Relaxed point defects in CdSb2O6 (P312)

Each is one defect in a periodic cell, named by the atoms that it adds and removes. Nearby atoms may have rearranged, and its site needn't be the most stable one. Unless it was free, the lattice is the bulk crystal's, which may come from another functional.

Sb in place of one Cd atom (Cd15O96Sb33, charge +2, atomic moments summing to 0.9 μB), loosely relaxed in r2SCAN:
144
Lattice="-10.3862 0 -4.8358 5.1931 8.9947 -4.8358 5.1931 -8.9947 -9.6716" pbc="T T T"
O -0.846 -1.39 -18.186
O 1.624 -0.049 -18.178
Sb 2.412 -1.393 -16.92
O 3.471 -0.085 -15.893
O -1.798 -2.956 -15.846
O 0.858 -1.388 -15.651
O -1.64 -0.05 -15.654
O 0.78 1.424 -15.666
Cd 0.071 -3.252 -14.49
Sb 0.002 -0.006 -14.508
Cd 2.832 1.628 -14.507
Cd -2.774 1.679 -14.526
O -0.863 -1.404 -13.363
O -0.767 1.43 -13.368
O -3.386 -2.957 -13.261
O 1.628 -0.048 -13.35
O -0.588 -7.52 -13.188
O -3.525 -5.968 -13.168
O 1.637 -5.75 -13.17
O -1.013 -4.701 -13.208
O -3.459 -0.088 -13.169
O 4.602 1.448 -13.175
O -3.582 3.237 -13.207
O -0.905 4.268 -13.192
O 4.308 -4.71 -13.108
O 7.114 -2.912 -13.107
O 4.156 -1.38 -13.105
O 1.667 3.042 -13.124
O 1.854 -2.963 -13.015
O 6.902 -0.127 -13.017
Sb -5.151 -6.265 -12.109
Sb 0.002 -5.995 -12.086
Sb -2.676 -4.48 -12.141
Sb 8.034 -1.408 -12.075
Sb -2.392 -1.339 -12.103
Sb 2.394 -1.342 -12.069
Sb -5.173 -0.087 -12.135
Sb 0.004 2.779 -12.097
Sb 5.203 2.994 -12.095
Sb -2.528 4.53 -12.102
Sb 2.678 -4.481 -12.04
Sb 7.726 -4.439 -12.038
Sb 5.176 -0.086 -12.039
O -6.827 -5.917 -11.173
O -1.851 -2.963 -11.165
O -4.308 -4.716 -11.077
O -4.154 -1.384 -11.072
O -1.663 3.039 -11.082
O 0.588 -7.515 -10.97
O 3.53 -5.967 -11.016
O -1.636 -5.742 -11.005
O 1.016 -4.697 -10.968
O 3.464 -0.079 -11.013
O -4.582 1.449 -11.012
O 5.814 1.469 -10.972
O 3.585 3.246 -10.993
O -4.171 4.265 -10.993
O 0.903 4.281 -11.024
O -1.929 6.068 -11.034
O 6.051 -4.576 -10.911
O 3.387 -2.955 -10.918
O 6.143 -1.459 -10.92
O 0.863 -1.397 -10.816
O -1.621 -0.043 -10.832
O 0.774 1.426 -10.84
O -4.327 7.609 -10.834
Cd 2.353 -7.444 -9.657
Cd -0.071 -3.242 -9.688
Cd -5.192 -3.006 -9.666
Sb 5.195 -3.012 -9.672
Sb 0.004 0.012 -9.666
Cd -2.813 1.644 -9.668
Cd 2.787 1.682 -9.657
Cd -5.176 5.727 -9.676
Cd -0.002 5.992 -9.674
Sb -5.178 8.982 -9.679
O 4.42 -7.558 -8.529
O -0.86 -1.383 -8.535
O 1.651 -0.061 -8.531
O -0.763 1.436 -8.512
O 1.639 -5.772 -8.381
O -1.016 -4.734 -8.376
O 4.334 -4.585 -8.438
O -3.247 -2.928 -8.36
O 4.249 -1.466 -8.421
O -6.234 -1.364 -8.368
O -5.813 1.477 -8.369
O 4.59 1.455 -8.382
O -3.585 3.245 -8.354
O 4.155 4.263 -8.352
O 1.797 -2.96 -8.331
O -3.473 -0.084 -8.298
O 1.651 3.052 -8.254
O -6.233 4.296 -8.332
O -0.9 4.284 -8.313
O -3.39 6.029 -8.264
O 1.921 6.069 -8.308
O -1.032 7.631 -8.323
Sb -2.663 -4.46 -7.267
Sb 2.66 -4.44 -7.312
Sb -7.983 -1.402 -7.276
Sb -2.412 -1.39 -7.266
Sb 2.355 -1.407 -7.264
Sb -5.197 -0.09 -7.282
Sb -5.205 2.995 -7.253
Sb 5.188 2.987 -7.258
Sb -0.009 2.778 -7.235
Sb -2.531 4.533 -7.244
Sb 2.52 4.534 -7.231
Sb 2.787 7.596 -7.248
Sb 0.002 8.911 -7.242
O -1.803 -2.968 -6.252
O -6.914 -0.103 -6.257
O 3.485 -0.121 -6.323
O 1.042 -4.708 -6.178
O 3.276 -2.919 -6.238
O -4.167 -1.376 -6.204
O -4.616 1.462 -6.158
O -1.673 3.042 -6.216
O 3.388 6.025 -6.214
O -1.945 6.07 -6.156
O 1.039 7.641 -6.152
O -6.828 3.243 -6.124
O 3.57 3.22 -6.14
O -4.178 4.267 -6.139
O 0.899 4.273 -6.143
O 0.846 -1.403 -5.994
O -1.635 -0.057 -5.999
O 0.768 1.426 -5.975
Cd -7.532 1.563 -4.855
Cd -0.02 -3.273 -4.83
Sb -0.018 -0.016 -4.839
Cd -2.841 1.61 -4.849
Cd 2.797 1.614 -4.837
Cd -0.001 5.997 -4.844
O -0.863 -1.395 -3.679
O 1.62 -0.052 -3.698
O -0.791 1.425 -3.682
O 1.802 -2.976 -3.459
O -3.469 -0.083 -3.424
O 1.64 3.075 -3.342
Sb -0.041 2.729 -2.414
O -1.622 -0.058 -1.143
O 0.774 1.454 -1.142

Sb in place of one Cd atom (Cd15O96Sb33, charge +1), loosely relaxed in r2SCAN:
144
Lattice="-10.3862 0 -4.8358 5.1931 8.9947 -4.8358 5.1931 -8.9947 -9.6716" pbc="T T T"
O -0.853 -1.385 -18.191
O 1.625 -0.047 -18.186
Sb 2.404 -1.389 -16.926
O -1.817 -2.961 -15.887
O 3.471 -0.087 -15.902
O -1.655 3.053 -15.93
O 0.855 -1.387 -15.66
O -1.636 -0.054 -15.66
O 0.772 1.425 -15.661
Cd 0.013 -3.255 -14.508
Sb -0.004 -0.007 -14.507
Cd -2.807 1.633 -14.508
Cd 2.811 1.617 -14.506
O -0.868 -1.397 -13.358
O 1.624 -0.054 -13.352
O -0.77 1.429 -13.356
O -0.604 -7.525 -13.192
O 1.621 -5.765 -13.196
O -1.023 -4.712 -13.192
O 4.302 -4.705 -13.151
O -3.306 -2.938 -13.181
O 7.117 -2.915 -13.152
O 4.159 -1.375 -13.152
O 4.591 1.469 -13.197
O -3.572 3.236 -13.196
O -0.898 4.275 -13.174
O -3.535 -5.944 -13.13
O 1.818 -2.964 -13.093
O -3.473 -0.098 -13.129
O 6.909 -0.095 -13.093
O 1.665 3.043 -13.115
Sb -5.177 -6.244 -12.087
Sb -0.002 -6.002 -12.09
Sb -2.665 -4.477 -12.086
Sb 2.66 -4.473 -12.095
Sb 7.734 -4.452 -12.093
Sb -2.397 -1.371 -12.085
Sb 2.398 -1.374 -12.088
Sb 8.002 -1.39 -12.095
Sb -5.18 -0.073 -12.083
Sb 5.183 -0.075 -12.09
Sb 0.003 2.772 -12.091
Sb 5.192 2.995 -12.09
Sb -2.523 4.536 -12.094
O 3.534 -5.94 -11.052
O -1.821 -2.967 -11.092
O -1.661 3.044 -11.073
O 0.6 -7.524 -10.985
O -1.623 -5.76 -10.981
O -4.303 -4.713 -11.026
O 1.018 -4.71 -10.989
O 6.083 -4.672 -10.994
O 3.288 -2.934 -10.998
O -4.156 -1.378 -11.026
O 6.205 -1.391 -11
O 3.475 -0.094 -11.049
O -4.58 1.471 -10.984
O 5.799 1.468 -10.986
O 3.572 3.237 -10.987
O -4.17 4.28 -10.99
O 0.899 4.28 -11.015
O -1.927 6.073 -11.021
O 0.862 -1.393 -10.822
O -1.623 -0.05 -10.826
O 0.775 1.427 -10.829
O -4.33 7.615 -10.831
Cd 2.374 -7.386 -9.674
Cd -0.012 -3.25 -9.671
Cd -5.192 -3.003 -9.655
Sb 5.202 -3.008 -9.662
Sb 0.005 0.001 -9.668
Cd -2.802 1.633 -9.664
Cd 2.808 1.636 -9.667
Cd -5.18 5.746 -9.68
Cd 0.002 5.994 -9.673
O 4.422 -7.554 -8.523
O -0.856 -1.388 -8.523
O 1.642 -0.062 -8.522
O -0.76 1.432 -8.513
O 1.628 -5.76 -8.357
O -1.017 -4.718 -8.36
O -5.797 1.473 -8.362
O 4.593 1.462 -8.358
O -3.571 3.24 -8.356
O -6.208 4.288 -8.358
O 4.17 4.272 -8.356
O 4.307 -4.674 -8.348
O 1.82 -2.966 -8.292
O -3.256 -2.924 -8.338
O -6.227 -1.363 -8.343
O 4.19 -1.395 -8.339
O -3.467 -0.084 -8.282
O 1.663 3.046 -8.266
O -0.895 4.284 -8.325
O -3.387 6.029 -8.272
O 1.929 6.072 -8.323
O -1.035 7.628 -8.331
Sb -2.667 -4.46 -7.256
Sb 2.653 -4.456 -7.251
Sb -7.98 -1.395 -7.263
Sb -2.404 -1.391 -7.258
Sb -5.19 -0.085 -7.262
Sb -5.193 2.996 -7.255
Sb 5.195 2.994 -7.253
Sb -2.524 4.537 -7.252
Sb 2.789 7.603 -7.252
Sb -0.001 8.908 -7.253
Sb 2.389 -1.394 -7.247
Sb -0.002 2.776 -7.246
Sb 2.527 4.537 -7.247
O -1.805 -2.968 -6.239
O 3.271 -2.922 -6.19
O -4.159 -1.371 -6.187
O -6.914 -0.088 -6.243
O 3.478 -0.097 -6.249
O -4.6 1.47 -6.152
O -1.665 3.046 -6.226
O 0.901 4.279 -6.166
O 3.39 6.029 -6.227
O -1.936 6.074 -6.173
O 1.035 7.63 -6.173
O 1.016 -4.712 -6.149
O -6.821 3.244 -6.149
O 3.573 3.235 -6.146
O -4.174 4.279 -6.149
O 0.856 -1.394 -5.989
O -1.626 -0.057 -5.994
O 0.771 1.431 -5.985
Cd 0 5.996 -4.852
Cd -0.012 -3.252 -4.825
Sb -0.003 -0.006 -4.837
Cd -7.563 1.609 -4.844
Cd -2.82 1.61 -4.849
Cd 2.809 1.622 -4.835
O -0.86 -1.385 -3.68
O 1.626 -0.051 -3.686
O -0.778 1.432 -3.685
O 1.808 -2.97 -3.448
O -3.471 -0.085 -3.436
O 1.655 3.058 -3.418
Sb -0.016 2.757 -2.425
O -1.626 -0.051 -1.152
O 0.77 1.449 -1.151
Sb 0.005 0 -0.006

One Cd vacancy (Cd15O96Sb32, charge -2), relaxed in r2SCAN:
143
Lattice="-10.3862 0 -4.8358 5.1931 8.9947 -4.8358 5.1931 -8.9947 -9.6716" pbc="T T T"
O -0.855 -1.379 -18.176
O 1.617 -0.053 -18.177
Sb 2.417 -1.396 -16.93
O -1.808 -2.95 -15.888
O 3.481 -0.093 -15.906
O -1.666 3.058 -15.893
O 0.863 -1.374 -15.662
O -1.628 -0.047 -15.656
O 0.765 1.448 -15.655
Cd 0.01 -3.249 -14.504
Sb 0.008 -0.001 -14.508
Cd -2.809 1.622 -14.506
Cd 2.833 1.623 -14.54
O -0.866 -1.377 -13.354
O 1.632 -0.039 -13.35
O -0.771 1.436 -13.357
O -0.662 -7.524 -13.167
O 1.62 -5.728 -13.229
O -1.033 -4.698 -13.204
O -3.276 -2.921 -13.159
O 7.136 -2.915 -13.153
O 4.162 -1.354 -13.163
O 4.589 1.476 -13.188
O -3.571 3.234 -13.191
O -0.902 4.284 -13.168
O -3.539 -5.943 -13.109
O 4.327 -4.662 -13.141
O 1.804 -2.937 -13.124
O -3.483 -0.089 -13.122
O 6.921 -0.066 -13.099
O 1.661 3.037 -13.119
Sb -5.197 -6.211 -12.088
Sb 0.034 -5.997 -12.141
Sb -2.661 -4.462 -12.09
Sb 2.649 -4.475 -12.134
Sb 7.737 -4.458 -12.078
Sb -2.413 -1.389 -12.095
Sb 2.407 -1.389 -12.087
Sb 7.984 -1.385 -12.088
Sb 5.195 -0.078 -12.089
Sb -0.005 2.774 -12.092
Sb 5.192 3.001 -12.086
Sb -2.53 4.542 -12.087
O 3.543 -5.911 -11.053
O -1.812 -2.959 -11.071
O 3.473 -0.078 -11.063
O -1.674 3.039 -11.077
O 0.593 -7.514 -10.988
O -1.601 -5.748 -11.002
O -4.294 -4.704 -11.009
O 1.015 -4.706 -10.981
O 6.105 -4.705 -11.004
O 3.246 -2.928 -11.029
O -4.17 -1.367 -11.024
O 6.223 -1.36 -11.01
O -4.58 1.469 -11.003
O 5.795 1.477 -10.981
O 3.561 3.228 -10.993
O -4.18 4.285 -10.989
O 0.894 4.274 -11.021
O -1.94 6.08 -11.028
O 0.856 -1.373 -10.831
O -1.64 -0.046 -10.841
O 0.763 1.428 -10.838
O -4.34 7.607 -10.822
Sb 5.193 -8.99 -9.673
Cd 2.382 -7.356 -9.709
Cd 0.003 -3.251 -9.683
Cd -5.195 -2.975 -9.651
Cd 5.174 -3.009 -9.692
Sb -0.017 -0.001 -9.671
Cd 2.79 1.63 -9.662
Cd -0.009 6.006 -9.664
Cd -2.827 1.619 -9.636
Cd -5.196 5.741 -9.646
O 4.415 -7.554 -8.504
O -0.875 -1.399 -8.548
O 1.62 -0.055 -8.524
O -0.766 1.448 -8.54
O -1.019 -4.72 -8.361
O -5.802 1.475 -8.371
O 4.585 1.472 -8.365
O -3.575 3.241 -8.353
O -0.899 4.308 -8.354
O 4.175 4.28 -8.363
O 1.629 -5.76 -8.341
O 4.288 -4.696 -8.317
O 1.797 -2.959 -8.26
O -3.254 -2.933 -8.348
O 4.139 -1.37 -8.323
O -6.232 -1.345 -8.327
O -3.493 -0.116 -8.297
O 1.653 3.045 -8.261
O -6.195 4.269 -8.331
O -3.373 6.025 -8.277
O 1.925 6.058 -8.333
O -1.04 7.633 -8.339
Sb -2.673 -4.461 -7.264
Sb -8.001 -1.373 -7.279
Sb 5.181 -0.084 -7.26
Sb 5.189 2.998 -7.253
Sb 2.525 4.541 -7.251
Sb 2.761 7.622 -7.261
Sb 0.019 8.918 -7.277
Sb 2.66 -4.446 -7.242
Sb -2.411 -1.381 -7.243
Sb 2.373 -1.374 -7.228
Sb -5.192 -0.06 -7.22
Sb -0.026 2.794 -7.238
Sb -5.171 2.965 -7.205
Sb -2.52 4.521 -7.231
O -1.813 -2.984 -6.245
O 3.254 -2.913 -6.164
O -4.185 -1.42 -6.211
O -6.944 -0.093 -6.232
O 3.468 -0.071 -6.234
O -1.647 3.081 -6.221
O 3.569 3.233 -6.15
O -4.198 4.334 -6.179
O 0.912 4.299 -6.169
O 3.392 6.04 -6.244
O -1.933 6.083 -6.174
O 1.012 7.621 -6.151
O 1.007 -4.702 -6.142
O -1.625 -0.069 -6.056
O -4.611 1.453 -6.121
O -6.818 3.25 -6.126
O 0.844 -1.35 -5.976
O 0.757 1.451 -5.992
Cd -0.017 -3.202 -4.834
Sb -0.111 0.069 -4.834
Cd -7.573 1.616 -4.846
Cd 2.786 1.614 -4.814
Cd -0.001 5.993 -4.843
O -0.884 -1.373 -3.682
O 1.587 -0.061 -3.698
O -0.758 1.451 -3.621
O 1.8 -2.973 -3.448
O -3.49 -0.113 -3.447
O 1.675 3.063 -3.43
Sb -0.006 2.782 -2.429
O -1.637 -0.061 -1.127
O 0.767 1.454 -1.125
